Relaxed structures from a DFT study of these cases:
- the reaction O-H* + MoO2Cl2 → O-MoO2Cl* + HCl at a full inhibitor layer of butanethiol (bound by BuSH + OH* → C4H9S* + H2O; 3.0 per nm²), less one molecule per cell, on hydroxylated monoclinic ZrO2(-111), with 4.5 bridging OH per nm²
- MoO2Cl2 adsorbed on a full inhibitor layer of butanethiol (bound by BuSH + OH* → C4H9S* + H2O; 3.0 per nm²), less one molecule per cell, on hydroxylated monoclinic ZrO2(-111), with 4.5 bridging OH per nm²
- the reaction O-H* + MoO2Cl2 → O-MoO2Cl* + HCl at a full inhibitor layer of butanethiol (bound by BuSH + OH* → C4H9S* + H2O; 3.0 per nm²) on hydroxylated monoclinic ZrO2(-111), with 4.5 bridging OH per nm²
- MoO2Cl2 adsorbed on a full inhibitor layer of butanethiol (bound by BuSH + OH* → C4H9S* + H2O; 3.0 per nm²) on hydroxylated monoclinic ZrO2(-111), with 4.5 bridging OH per nm²
- the reaction [C4H9S]* + MoO2Cl2 → Cl* + [C4H9S]MoO2Cl* at a full inhibitor layer of butanethiol (bound by BuSH + OH* → C4H9S* + H2O; 3.0 per nm²) on hydroxylated monoclinic ZrO2(-111), with 4.5 bridging OH per nm²
- the reaction [C4H9S]* + MoO2Cl2 → Cl* + [C4H9S]MoO2Cl at a full inhibitor layer of butanethiol (bound by BuSH + OH* → C4H9S* + H2O; 3.0 per nm²), less one molecule per cell, on hydroxylated monoclinic ZrO2(-111), with 4.5 bridging OH per nm²

They can include metastable forms and reference structures, such as a clean host or a free molecule. Learned potentials proposed many of the starting structures, and made any amorphous part.

A slab (C12Cl2H36MoO77S3Zr36), relaxed in r2SCAN+rVV10 with the first 45 atoms held:
167
Lattice="11.9703 0 0 -4.9808 11.1149 0 0 0 27.5" pbc="T T F"
H 0.136 2.003 6.001
H 6.455 5.707 6.001
H 0.808 9.414 6
H 7.439 2.711 6.131
H 1.79 6.416 6.131
H -3.862 10.115 6.135
O -0.314 2.757 6.399
O 6.005 6.461 6.4
O 0.357 10.167 6.4
O 7.946 3.331 6.665
O 2.297 7.037 6.664
O -3.355 10.739 6.665
O 10.665 0.424 7.316
O 5.014 4.129 7.315
O -0.636 7.834 7.316
O 4.149 0.677 7.63
O 8.146 0.699 7.563
Zr 9.684 2.355 7.648
O -1.501 4.382 7.631
O 2.496 4.404 7.561
Zr 4.033 6.059 7.648
O -3.155 8.109 7.562
O 4.819 8.087 7.63
Zr -1.617 9.764 7.647
Zr 3.741 2.632 8.046
Zr -1.91 6.337 8.046
Zr 4.411 10.042 8.046
Zr 6.226 0.108 8.101
Zr 0.575 3.813 8.1
Zr 6.894 7.518 8.101
O 1.751 2.014 8.175
O 8.07 5.719 8.178
O 2.42 9.424 8.178
Zr 0.501 0.4 8.405
Zr 6.821 4.106 8.405
Zr 1.17 7.811 8.405
O 5.89 2.14 8.743
O 0.24 5.845 8.743
O 6.559 9.55 8.743
O -0.659 2.231 9.026
O 5.661 5.936 9.027
O 0.01 9.641 9.027
O 8.57 3.07 9.241
O 2.919 6.775 9.241
O -2.731 10.48 9.241
O 3.803 3.01 9.996
O -1.845 6.731 9.968
O 4.462 10.415 9.99
O 6.684 0.189 10.33
O 1.041 3.893 10.313
O 7.334 7.605 10.308
O 0.249 0.324 10.542
O 6.555 4.014 10.542
O 0.919 7.722 10.548
Zr -0.088 5.728 10.833
Zr 6.219 9.452 10.848
Zr 5.551 2.037 10.873
O 4.248 0.465 11.03
O -1.408 4.167 10.999
O 4.916 7.874 11.061
Zr -0.274 2.338 11.158
Zr 6.04 6.035 11.163
Zr 0.4 9.742 11.186
Zr 8.622 3.551 11.25
Zr 2.971 7.255 11.278
Zr -2.674 10.972 11.261
O 9.739 1.73 11.405
O 4.089 5.436 11.424
O -1.552 9.141 11.428
Zr -2.881 7.574 11.54
Zr 8.427 0.157 11.592
Zr 2.798 3.849 11.595
O 8.096 5.578 11.846
O 1.802 1.878 11.895
O 2.472 9.261 11.906
O 7.303 1.996 12.113
O 1.651 5.684 12.097
O -3.999 9.418 12.075
O -1.154 6.561 12.39
O 5.219 10.333 12.446
O 4.561 2.914 12.489
O -0.201 2.835 13.155
O 6.061 6.45 13.212
O 0.469 10.268 13.191
O 8.952 3.656 13.416
O -2.332 11.064 13.434
O 3.347 7.316 13.518
O -3.214 7.463 13.623
O 8.078 0.041 13.686
O 2.518 3.819 13.714
Zr 1.498 1.783 14.036
Zr 7.872 5.462 13.998
O 0.872 7.601 14.031
Zr 2.193 9.183 14.057
O 0.269 0.183 14.293
Zr 7.723 2.075 14.303
O 6.56 3.884 14.314
Zr 2.014 5.795 14.273
Zr -1.101 7.006 14.313
Zr -3.535 9.483 14.276
Zr 5.245 10.713 14.399
Zr 4.579 3.289 14.495
O 9.793 1.568 14.715
O 0.134 5.228 14.736
O 6.482 8.907 14.673
O -1.499 8.962 14.737
O 5.776 1.511 14.756
Zr -1.315 3.599 14.752
Zr 5.127 7.359 14.798
Zr -0.644 11.014 14.768
O 3.296 1.767 15.091
O -2.319 5.486 15.076
O 4.006 9.178 15.111
O 3.94 5.373 15.289
O 6.89 6.366 15.599
O 0.375 2.635 15.676
O 1.061 10.014 15.699
H 0.895 3.21 16.271
H 7.098 6.391 16.535
S 8.851 2.958 16.647
H 1.306 9.896 16.621
H -0.305 7.657 16.698
S -2.563 10.27 16.663
H 11.032 0.686 16.828
S 2 7.164 16.776
H 6.32 10.03 16.854
H 1.483 1.328 17.139
O 1.972 4.245 17.065
H -0.045 5.923 17.109
Cl 5.014 3.481 17.26
H 7.252 4.618 17.301
C 0.268 6.946 17.317
Mo 3.344 5.208 17.423
H 8.919 5.179 17.533
Cl 4.971 7.235 17.476
C 6.13 10.916 17.475
H 3.995 10.502 17.586
C 1.64 0.427 17.726
C 8.236 4.336 17.672
C 4.832 10.729 18.252
C 0.342 -0.001 18.4
H -0.174 9.423 18.372
H 2.391 0.656 18.486
H 9.564 0.522 18.804
C 0.064 7.333 18.775
H 1.454 8.969 18.898
H -0.99 7.141 19.012
H 4.917 9.9 18.957
H -4.476 10.199 18.979
H 0.086 0.784 19.123
C 8.127 3.953 19.138
O 3.374 5.306 19.103
C 0.387 8.792 19.073
H 7.487 3.069 19.231
H 0.659 6.672 19.414
H 9.113 3.666 19.521
H 6.562 5.36 19.572
H 8.176 5.984 19.853
C 7.547 5.092 19.97
C 0.033 9.184 20.501
H -1.038 9.063 20.683
H 0.29 10.224 20.702
H 0.566 8.562 21.223
C 7.426 4.736 21.445
H 6.779 3.866 21.581
H 8.401 4.494 21.873
H 7.001 5.559 22.021

A slab (C12Cl2H36MoO77S3Zr36), relaxed in r2SCAN+rVV10 with the first 45 atoms held:
167
Lattice="11.9703 0 0 -4.9808 11.1149 0 0 0 27.5" pbc="T T F"
H 0.136 2.003 6.001
H 6.455 5.707 6.001
H 0.808 9.414 6
H 7.439 2.711 6.131
H 1.79 6.416 6.131
H -3.862 10.115 6.135
O -0.314 2.757 6.399
O 6.005 6.461 6.4
O 0.357 10.167 6.4
O 7.946 3.331 6.665
O 2.297 7.037 6.664
O -3.355 10.739 6.665
O 10.665 0.424 7.316
O 5.014 4.129 7.315
O -0.636 7.834 7.316
O 4.149 0.677 7.63
O 8.146 0.699 7.563
Zr 9.684 2.355 7.648
O -1.501 4.382 7.631
O 2.496 4.404 7.561
Zr 4.033 6.059 7.648
O -3.155 8.109 7.562
O 4.819 8.087 7.63
Zr -1.617 9.764 7.647
Zr 3.741 2.632 8.046
Zr -1.91 6.337 8.046
Zr 4.411 10.042 8.046
Zr 6.226 0.108 8.101
Zr 0.575 3.813 8.1
Zr 6.894 7.518 8.101
O 1.751 2.014 8.175
O 8.07 5.719 8.178
O 2.42 9.424 8.178
Zr 0.501 0.4 8.405
Zr 6.821 4.106 8.405
Zr 1.17 7.811 8.405
O 5.89 2.14 8.743
O 0.24 5.845 8.743
O 6.559 9.55 8.743
O -0.659 2.231 9.026
O 5.661 5.936 9.027
O 0.01 9.641 9.027
O 8.57 3.07 9.241
O 2.919 6.775 9.241
O -2.731 10.48 9.241
O 3.801 3.015 9.996
O -1.847 6.73 9.968
O 4.466 10.42 9.987
O 6.682 0.187 10.324
O 1.041 3.891 10.315
O 7.337 7.604 10.308
O 0.251 0.325 10.544
O 6.556 4.017 10.542
O 0.917 7.723 10.547
Zr -0.089 5.726 10.831
Zr 6.224 9.45 10.843
Zr 5.55 2.037 10.873
O 4.245 0.463 11.024
O -1.408 4.165 11.004
O 4.917 7.876 11.053
Zr -0.272 2.341 11.163
Zr 6.039 6.036 11.165
Zr 0.398 9.742 11.181
Zr 8.621 3.547 11.252
Zr 2.972 7.26 11.275
Zr -2.674 10.971 11.264
O 9.744 1.728 11.411
O 4.092 5.439 11.432
O -1.554 9.141 11.43
Zr -2.882 7.574 11.543
Zr 8.422 0.16 11.581
Zr 2.806 3.847 11.603
O 1.803 1.879 11.903
O 8.096 5.575 11.852
O 2.471 9.268 11.896
O 7.305 1.995 12.1
O 1.651 5.685 12.086
O -4.002 9.415 12.082
O -1.158 6.562 12.39
O 5.217 10.323 12.437
O 4.563 2.904 12.487
O -0.198 2.845 13.167
O 6.065 6.468 13.215
O 0.475 10.276 13.185
O 8.957 3.647 13.424
O -2.327 11.059 13.436
O 3.343 7.332 13.508
O -3.214 7.465 13.631
O 8.088 0.046 13.681
O 2.534 3.823 13.731
Zr 1.509 1.787 14.043
Zr 7.871 5.458 14
O 0.861 7.611 14.029
Zr 2.19 9.189 14.05
O 0.273 0.189 14.28
Zr 7.735 2.063 14.316
O 6.569 3.878 14.318
Zr 1.989 5.813 14.254
Zr -1.11 6.999 14.314
Zr -3.529 9.487 14.287
Zr 5.246 10.718 14.376
Zr 4.604 3.256 14.514
O 9.824 1.567 14.722
O 0.116 5.224 14.709
O 6.487 8.939 14.734
O -1.495 8.956 14.745
O 5.783 1.498 14.755
Zr -1.313 3.593 14.762
Zr 5.131 7.389 14.799
Zr -0.639 10.997 14.773
O 3.302 1.748 15.103
O -2.331 5.475 15.086
O 4.004 9.188 15.105
O 3.918 5.426 15.261
O 6.895 6.365 15.601
O 0.395 2.647 15.683
O 1.067 10.002 15.706
H 0.918 3.106 16.362
H 7.133 6.455 16.526
H 1.135 9.597 16.577
S 8.76 2.849 16.653
S -2.545 10.271 16.668
H 11.693 0.457 16.784
O 4.772 3.711 16.767
S 1.995 6.898 16.765
H -0.367 7.222 16.876
H 7.039 4.466 17.112
O 2.159 4.019 17.232
Mo 3.601 4.923 17.244
H 2.002 1.418 17.308
H 0.07 5.54 17.266
C 0.333 6.583 17.441
Cl 4.947 7.191 17.432
H 9.137 5.725 17.62
C 1.664 0.458 17.699
C 7.832 4.015 17.708
H 4.584 10.341 17.669
C 0.147 0.4 17.792
H 6.872 9.388 18.028
H -0.192 1.317 18.29
C 8.693 5.073 18.383
H 7.339 3.396 18.463
C 6.578 10.312 18.537
H -0.332 9.003 18.568
H 2.104 0.34 18.693
C 5.061 10.385 18.654
H 1.405 8.776 18.791
H 9.531 4.591 18.901
H 6.987 6.296 18.863
C 0.252 6.966 18.91
H 9.732 0.208 19.123
C 0.42 8.461 19.156
H 4.66 9.556 19.238
H -0.725 6.645 19.281
H -2.93 7.722 19.252
C 7.869 5.896 19.373
Cl 3.843 5.082 19.515
H 1.006 6.402 19.469
H 7.026 10.268 19.537
C 8.638 7.044 20.011
H 7.48 5.231 20.151
H -2.497 6.675 20.612
C 0.284 8.826 20.627
H 7.994 7.63 20.668
H 0.415 9.898 20.784
H -0.701 8.55 21.009
H 1.033 8.306 21.228

A slab (C12Cl2H36MoO77S3Zr36), relaxed in r2SCAN+rVV10 with the first 45 atoms held:
167
Lattice="11.9703 0 0 -4.9808 11.1149 0 0 0 27.5" pbc="T T F"
H 0.136 2.003 6.001
H 6.455 5.707 6.001
H 0.808 9.414 6
H 7.439 2.711 6.131
H 1.79 6.416 6.131
H -3.862 10.115 6.135
O -0.314 2.757 6.399
O 6.005 6.461 6.4
O 0.357 10.167 6.4
O 7.946 3.331 6.665
O 2.297 7.037 6.664
O -3.355 10.739 6.665
O 10.665 0.424 7.316
O 5.014 4.129 7.315
O -0.636 7.834 7.316
O 4.149 0.677 7.63
O 8.146 0.699 7.563
Zr 9.684 2.355 7.648
O -1.501 4.382 7.631
O 2.496 4.404 7.561
Zr 4.033 6.059 7.648
O -3.155 8.109 7.562
O 4.819 8.087 7.63
Zr -1.617 9.764 7.647
Zr 3.741 2.632 8.046
Zr -1.91 6.337 8.046
Zr 4.411 10.042 8.046
Zr 6.226 0.108 8.101
Zr 0.575 3.813 8.1
Zr 6.894 7.518 8.101
O 1.751 2.014 8.175
O 8.07 5.719 8.178
O 2.42 9.424 8.178
Zr 0.501 0.4 8.405
Zr 6.821 4.106 8.405
Zr 1.17 7.811 8.405
O 5.89 2.14 8.743
O 0.24 5.845 8.743
O 6.559 9.55 8.743
O -0.659 2.231 9.026
O 5.661 5.936 9.027
O 0.01 9.641 9.027
O 8.57 3.07 9.241
O 2.919 6.775 9.241
O -2.731 10.48 9.241
O 3.804 3.011 9.995
O -1.845 6.731 9.968
O 4.463 10.415 9.991
O 6.684 0.19 10.331
O 1.04 3.893 10.314
O 7.334 7.607 10.309
O 0.248 0.323 10.543
O 6.555 4.013 10.545
O 0.919 7.723 10.55
Zr -0.088 5.729 10.832
Zr 5.551 2.036 10.873
Zr 6.219 9.452 10.85
O 4.247 0.464 11.029
O -1.407 4.167 11.005
O 4.915 7.875 11.058
Zr -0.273 2.338 11.16
Zr 6.042 6.036 11.164
Zr 0.4 9.743 11.187
Zr 8.622 3.551 11.252
Zr 2.972 7.256 11.279
Zr -2.675 10.971 11.262
O 9.738 1.73 11.407
O 4.092 5.436 11.431
O -1.552 9.142 11.432
Zr -2.883 7.575 11.543
Zr 8.428 0.157 11.593
Zr 2.798 3.848 11.594
O 8.098 5.579 11.845
O 1.803 1.877 11.895
O 2.472 9.263 11.907
O 7.303 1.995 12.117
O 1.652 5.685 12.095
O -3.999 9.417 12.079
O -1.151 6.568 12.389
O 4.556 2.907 12.487
O 5.219 10.334 12.451
O -0.206 2.821 13.159
O 6.072 6.468 13.207
O 0.471 10.273 13.193
O 8.953 3.654 13.42
O -2.334 11.064 13.439
O 3.349 7.319 13.52
O -3.214 7.463 13.629
O 8.079 0.044 13.687
O 2.516 3.817 13.712
Zr 1.498 1.781 14.039
Zr 7.87 5.46 14
O 0.877 7.604 14.039
Zr 2.194 9.189 14.059
O 0.266 0.18 14.302
Zr 7.72 2.078 14.302
O 6.554 3.882 14.284
Zr 2.016 5.795 14.27
Zr -1.097 7.009 14.312
Zr -3.537 9.481 14.285
Zr 5.242 10.716 14.407
Zr 4.577 3.289 14.491
O 9.776 1.569 14.742
O 0.139 5.228 14.734
O 6.482 8.902 14.68
O -1.496 8.963 14.743
O 5.778 1.513 14.759
Zr -1.311 3.601 14.757
Zr 5.128 7.359 14.798
Zr -0.644 11.013 14.771
O 3.297 1.769 15.096
O -2.31 5.488 15.064
O 4.005 9.179 15.115
O 3.934 5.371 15.284
O 6.873 6.329 15.611
O 0.381 2.637 15.677
O 1.066 10.023 15.704
H 0.906 3.199 16.281
H 6.934 6.139 16.55
H 1.235 9.78 16.619
S 8.875 3.022 16.675
S -2.561 10.271 16.668
H 11.037 0.688 16.827
S 1.981 7.129 16.795
H -0.345 7.567 16.765
H 6.317 10.029 16.859
H 1.485 1.329 17.145
O 2.004 4.204 17.085
H -0.03 5.833 17.117
Cl 5.074 3.52 17.243
H 8.727 5.357 17.193
Mo 3.358 5.195 17.431
C 0.261 6.856 17.353
Cl 4.964 7.238 17.475
C 6.131 10.918 17.476
H 3.992 10.518 17.585
C 1.641 0.427 17.732
C 8.423 4.449 17.721
H 7.339 4.454 17.854
C 4.83 10.74 18.252
C 0.341 0 18.404
H 2.391 0.656 18.493
H -0.312 9.274 18.526
H 9.567 0.536 18.803
C 0.078 7.188 18.826
H -1.772 4.423 18.939
H 1.369 8.906 18.933
H 4.909 9.912 18.959
H -4.478 10.198 18.983
H 0.086 0.785 19.127
C 9.11 4.391 19.077
O 3.389 5.295 19.111
H -0.956 6.932 19.086
C 0.328 8.653 19.165
H 0.726 6.541 19.428
H 8.822 6.493 19.46
H 8.891 3.434 19.562
C 8.662 5.539 19.978
H 7.581 5.465 20.14
C 0.043 8.959 20.629
H -0.994 8.726 20.881
H 0.215 10.012 20.856
H -1.504 5.66 21.181
C 9.387 5.548 21.318
H 0.686 8.366 21.284
H 9.219 4.613 21.857
H 9.044 6.366 21.954

A slab (C12H36O75S3Zr36), relaxed in r2SCAN+rVV10 with the first 45 atoms held:
162
Lattice="11.9703 0 0 -4.9808 11.1149 0 0 0 27.5" pbc="T T F"
H 0.136 2.003 6.001
H 6.455 5.707 6.001
H 0.808 9.414 6
H 7.439 2.711 6.131
H 1.79 6.416 6.131
H -3.862 10.115 6.135
O -0.314 2.757 6.399
O 6.005 6.461 6.4
O 0.357 10.167 6.4
O 7.946 3.331 6.665
O 2.297 7.037 6.664
O -3.355 10.739 6.665
O 10.665 0.424 7.316
O 5.014 4.129 7.315
O -0.636 7.834 7.316
O 4.149 0.677 7.63
O 8.146 0.699 7.563
Zr 9.684 2.355 7.648
O -1.501 4.382 7.631
O 2.496 4.404 7.561
Zr 4.033 6.059 7.648
O -3.155 8.109 7.562
O 4.819 8.087 7.63
Zr -1.617 9.764 7.647
Zr 3.741 2.632 8.046
Zr -1.91 6.337 8.046
Zr 4.411 10.042 8.046
Zr 6.226 0.108 8.101
Zr 0.575 3.813 8.1
Zr 6.894 7.518 8.101
O 1.751 2.014 8.175
O 8.07 5.719 8.178
O 2.42 9.424 8.178
Zr 0.501 0.4 8.405
Zr 6.821 4.106 8.405
Zr 1.17 7.811 8.405
O 5.89 2.14 8.743
O 0.24 5.845 8.743
O 6.559 9.55 8.743
O -0.659 2.231 9.026
O 5.661 5.936 9.027
O 0.01 9.641 9.027
O 8.57 3.07 9.241
O 2.919 6.775 9.241
O -2.731 10.48 9.241
O 3.801 3.012 9.99
O -1.859 6.717 9.979
O 4.463 10.412 9.997
O 6.687 0.19 10.327
O 1.029 3.882 10.306
O 7.347 7.602 10.31
O 0.246 0.316 10.545
O 6.563 4.013 10.54
O 0.913 7.731 10.541
Zr -0.091 5.731 10.839
Zr 5.558 2.032 10.857
Zr 6.22 9.443 10.852
O 4.249 0.47 11.036
O -1.403 4.165 11.046
O 4.916 7.872 11.045
Zr 6.048 6.029 11.135
Zr -0.274 2.329 11.171
Zr 0.397 9.746 11.178
Zr 8.624 3.542 11.263
Zr 2.961 7.251 11.271
Zr -2.677 10.97 11.262
O 9.735 1.721 11.409
O 4.099 5.435 11.426
O -1.559 9.149 11.42
Zr 8.43 0.148 11.603
Zr 2.775 3.865 11.578
Zr -2.875 7.571 11.569
O 1.799 1.872 11.893
O 8.106 5.563 11.878
O 2.457 9.265 11.905
O 7.301 1.99 12.115
O 1.645 5.691 12.057
O -3.996 9.413 12.093
O -1.112 6.631 12.409
O 4.561 2.928 12.458
O 5.226 10.315 12.466
O -0.223 2.762 13.183
O 6.116 6.516 13.154
O 0.465 10.244 13.195
O 8.957 3.652 13.444
O -2.327 11.08 13.45
O 3.293 7.328 13.461
O 8.093 0.026 13.706
O 2.469 3.775 13.684
O -3.216 7.449 13.664
Zr 1.513 1.781 14.047
Zr 7.862 5.466 14.036
Zr 2.189 9.174 14.062
Zr 7.735 2.053 14.328
O 6.575 3.897 14.348
Zr 2.062 5.754 14.347
O 0.921 7.576 14.322
Zr -3.533 9.482 14.294
O 0.275 0.177 14.357
Zr 4.571 3.316 14.408
Zr -1.085 6.979 14.356
Zr 5.259 10.674 14.426
O 0.079 5.167 14.602
Zr 5.074 7.27 14.675
O 6.502 8.873 14.72
O -1.487 8.962 14.745
O 5.786 1.514 14.76
O 9.82 1.537 14.754
Zr -1.316 3.587 14.762
Zr -0.631 11.014 14.777
O 4.147 5.335 14.934
O 3.314 1.797 15.125
O -2.354 5.491 15.137
O 4.005 9.103 15.131
O 0.438 2.708 15.736
O 6.733 6.345 15.725
O 1.096 10.052 15.724
H 0.964 3.357 16.228
H 7.262 6.917 16.291
H 1.055 9.555 16.549
S 8.744 2.88 16.651
H 0.117 7.305 16.736
S -2.565 10.248 16.682
H 6.319 10.034 16.797
H 10.936 0.663 16.945
S 2.153 6 16.881
H 1.372 1.266 17.135
H 6.899 4.356 17.113
H -0.174 5.7 17.435
C 0.504 6.557 17.447
C 6.093 10.843 17.506
C 7.848 4.147 17.608
H 8.44 5.065 17.572
H 3.965 10.388 17.599
C 1.587 0.383 17.734
H 2.099 8.55 18.214
H 0.48 9.272 18.34
C 4.818 10.511 18.271
C -4.666 11.015 18.422
H 2.329 0.659 18.486
C 0.557 7.192 18.833
C 1.186 8.581 18.821
H 4.929 9.583 18.838
H 9.553 0.197 18.972
C 7.617 3.713 19.047
H -4.473 10.077 18.954
H 7.057 2.772 19.058
H 0.056 0.644 19.186
H -0.461 7.259 19.235
H 5.906 4.984 19.331
H 8.578 3.506 19.53
H 1.121 6.533 19.501
C 6.855 4.774 19.836
H 7.424 5.711 19.819
C 1.52 9.108 20.209
H 1.946 10.111 20.162
H 2.247 8.458 20.702
H 0.63 9.15 20.84
H 5.999 3.442 21.316
C 6.592 4.358 21.277
H 7.528 4.168 21.807
H 6.05 5.13 21.824

A slab (C12H36O75S3Zr36), relaxed in r2SCAN+rVV10 with the first 45 atoms held:
162
Lattice="11.9703 0 0 -4.9808 11.1149 0 0 0 27.5" pbc="T T F"
H 0.136 2.003 6.001
H 6.455 5.707 6.001
H 0.808 9.414 6
H 7.439 2.711 6.131
H 1.79 6.416 6.131
H -3.862 10.115 6.135
O -0.314 2.757 6.399
O 6.005 6.461 6.4
O 0.357 10.167 6.4
O 7.946 3.331 6.665
O 2.297 7.037 6.664
O -3.355 10.739 6.665
O 10.665 0.424 7.316
O 5.014 4.129 7.315
O -0.636 7.834 7.316
O 4.149 0.677 7.63
O 8.146 0.699 7.563
Zr 9.684 2.355 7.648
O -1.501 4.382 7.631
O 2.496 4.404 7.561
Zr 4.033 6.059 7.648
O -3.155 8.109 7.562
O 4.819 8.087 7.63
Zr -1.617 9.764 7.647
Zr 3.741 2.632 8.046
Zr -1.91 6.337 8.046
Zr 4.411 10.042 8.046
Zr 6.226 0.108 8.101
Zr 0.575 3.813 8.1
Zr 6.894 7.518 8.101
O 1.751 2.014 8.175
O 8.07 5.719 8.178
O 2.42 9.424 8.178
Zr 0.501 0.4 8.405
Zr 6.821 4.106 8.405
Zr 1.17 7.811 8.405
O 5.89 2.14 8.743
O 0.24 5.845 8.743
O 6.559 9.55 8.743
O -0.659 2.231 9.026
O 5.661 5.936 9.027
O 0.01 9.641 9.027
O 8.57 3.07 9.241
O 2.919 6.775 9.241
O -2.731 10.48 9.241
O 3.802 3.014 9.991
O -1.858 6.717 9.98
O 4.462 10.416 9.994
O 6.684 0.187 10.326
O 1.029 3.883 10.306
O 7.347 7.6 10.306
O 0.244 0.318 10.545
O 6.565 4.014 10.54
O 0.914 7.732 10.541
Zr -0.09 5.732 10.842
Zr 6.22 9.44 10.848
Zr 5.556 2.033 10.859
O 4.25 0.47 11.039
O -1.403 4.167 11.047
O 4.915 7.871 11.039
Zr 6.051 6.029 11.131
Zr -0.272 2.33 11.17
Zr 0.394 9.745 11.175
Zr 8.625 3.541 11.263
Zr 2.962 7.249 11.275
Zr -2.68 10.973 11.264
O 9.736 1.719 11.414
O 4.104 5.435 11.431
O -1.562 9.152 11.414
Zr 8.425 0.147 11.598
Zr 2.776 3.867 11.581
Zr -2.873 7.575 11.567
O 1.797 1.877 11.891
O 8.113 5.563 11.875
O 2.455 9.264 11.909
O 7.299 1.989 12.111
O 1.647 5.691 12.058
O -3.999 9.411 12.083
O -1.1 6.653 12.411
O 4.564 2.925 12.465
O 5.211 10.3 12.46
O 6.131 6.539 13.145
O -0.226 2.769 13.182
O 0.458 10.226 13.2
O 8.964 3.646 13.447
O -2.33 11.079 13.443
O 3.294 7.33 13.468
O 8.093 0.031 13.709
O 2.477 3.777 13.684
O -3.212 7.456 13.665
Zr 1.512 1.779 14.05
Zr 7.873 5.468 14.03
Zr 2.187 9.17 14.063
O 0.26 0.18 14.303
Zr 7.735 2.061 14.328
O 6.573 3.906 14.323
Zr -3.54 9.484 14.292
Zr 4.572 3.324 14.418
Zr 2.056 5.738 14.37
Zr -1.077 6.989 14.361
O 0.939 7.569 14.38
Zr 5.248 10.675 14.411
O 0.074 5.164 14.566
Zr 5.085 7.277 14.662
O 6.487 8.898 14.744
O -1.479 8.979 14.737
O 5.792 1.524 14.792
O 9.821 1.537 14.789
Zr -1.304 3.579 14.765
Zr -0.634 11.015 14.775
O 4.164 5.356 14.937
O 3.32 1.789 15.113
O -2.342 5.496 15.12
O 3.985 9.107 15.151
O 0.445 2.695 15.734
O 6.759 6.353 15.71
O 1.075 10.028 15.738
H 1.007 3.346 16.199
H 7.285 6.924 16.281
H 1.547 10.411 16.483
H 11.408 0.067 16.684
S 8.665 2.87 16.665
S -2.631 10.232 16.654
H -0.059 7.683 16.825
S 2.117 5.494 16.909
H 6.839 4.416 17.045
H -0.279 5.179 17.067
H 1.423 1.241 17.373
H 8.963 5.7 17.385
C 1.308 0.205 17.692
C 7.657 4.033 17.659
C 0.462 5.734 17.653
H 6.768 9.807 17.742
C 6.835 10.898 17.664
H 9.065 0.037 17.752
C 0.025 7.186 17.804
H 1.908 8.164 18.118
C 8.475 5.19 18.22
H -0.979 7.195 18.247
H 0.029 9.916 18.183
H 6.793 6.526 18.408
H 7.228 3.431 18.462
H 10.92 1.51 18.581
H 0.502 5.266 18.64
H 1.704 0.115 18.707
C 10.951 0.427 18.739
C 0.97 8.022 18.663
C 4.556 10.977 18.723
H 9.281 4.795 18.851
H 4.562 9.899 18.91
C 7.637 6.189 19.022
C 0.376 9.366 19.06
H 8.25 7.076 19.216
H 8.905 0.333 19.477
H 1.228 7.45 19.562
H 1.103 9.981 19.593
H 11.408 0.259 19.72
H -0.492 9.236 19.711
H 6.403 4.819 20.179
C 7.104 5.639 20.339
H 6.579 6.41 20.904
H 7.92 5.265 20.963
